Relaxed structures: F-43m GaAs(110) on Pnma Sb2S3(100)

2 cells of GaAs(110) on 1 of Sb2S3(100), with [1-10] along [010]; the film is strained by −0.7% and −3.9% in the plane and +1.1% along its normal. The learned potential PET-MAD placed the film on the substrate, for up to three pairs of terminations. DFT then relaxed up to 6 Å on each side of the interface, with the rest of the substrate held and the rest of the film rigid, and the same atoms of each slab alone.

The strained slab of F-43m GaAs(110) alone (24 As and 24 Ga atoms), relaxed in r2SCAN+rVV10:
48
Lattice="3.8389 0 0 0 11.2201 0 0 0 35.84" pbc="T T F"
As 0.969 4.648 6.544
As 0.969 10.258 6.544
Ga 2.888 0.259 7.253
Ga 2.888 5.869 7.253
Ga 0.97 3.503 8.732
Ga 0.97 9.113 8.732
As 2.89 2.044 8.858
As 2.89 7.654 8.858
As 0.97 4.817 10.823
As 0.97 10.427 10.823
Ga 2.89 0.66 10.874
Ga 2.89 6.27 10.874
As 2.89 2.036 12.869
Ga 0.97 3.479 12.869
As 2.89 7.646 12.869
Ga 0.97 9.089 12.869
Ga 2.89 0.674 14.888
As 0.971 4.841 14.888
Ga 2.89 6.284 14.888
As 0.971 10.451 14.888
As 2.89 2.036 16.908
Ga 0.97 3.479 16.908
As 2.89 7.646 16.908
Ga 0.97 9.089 16.908
Ga 2.89 0.674 18.928
As 0.971 4.841 18.928
Ga 2.89 6.284 18.928
As 0.971 10.451 18.928
As 2.89 2.036 20.947
Ga 0.97 3.479 20.947
As 2.89 7.646 20.947
Ga 0.97 9.089 20.947
Ga 2.89 0.674 22.967
As 0.971 4.841 22.967
Ga 2.89 6.284 22.967
As 0.971 10.451 22.967
As 2.892 2.008 25.006
Ga 0.973 3.461 24.963
As 2.892 7.618 25.006
Ga 0.973 9.071 24.963
As 0.975 4.846 26.974
As 0.975 10.456 26.974
Ga 2.895 0.69 27.101
Ga 2.895 6.3 27.101
Ga 0.968 3.065 28.586
Ga 0.968 8.675 28.586
As 2.888 1.841 29.287
As 2.888 7.451 29.287
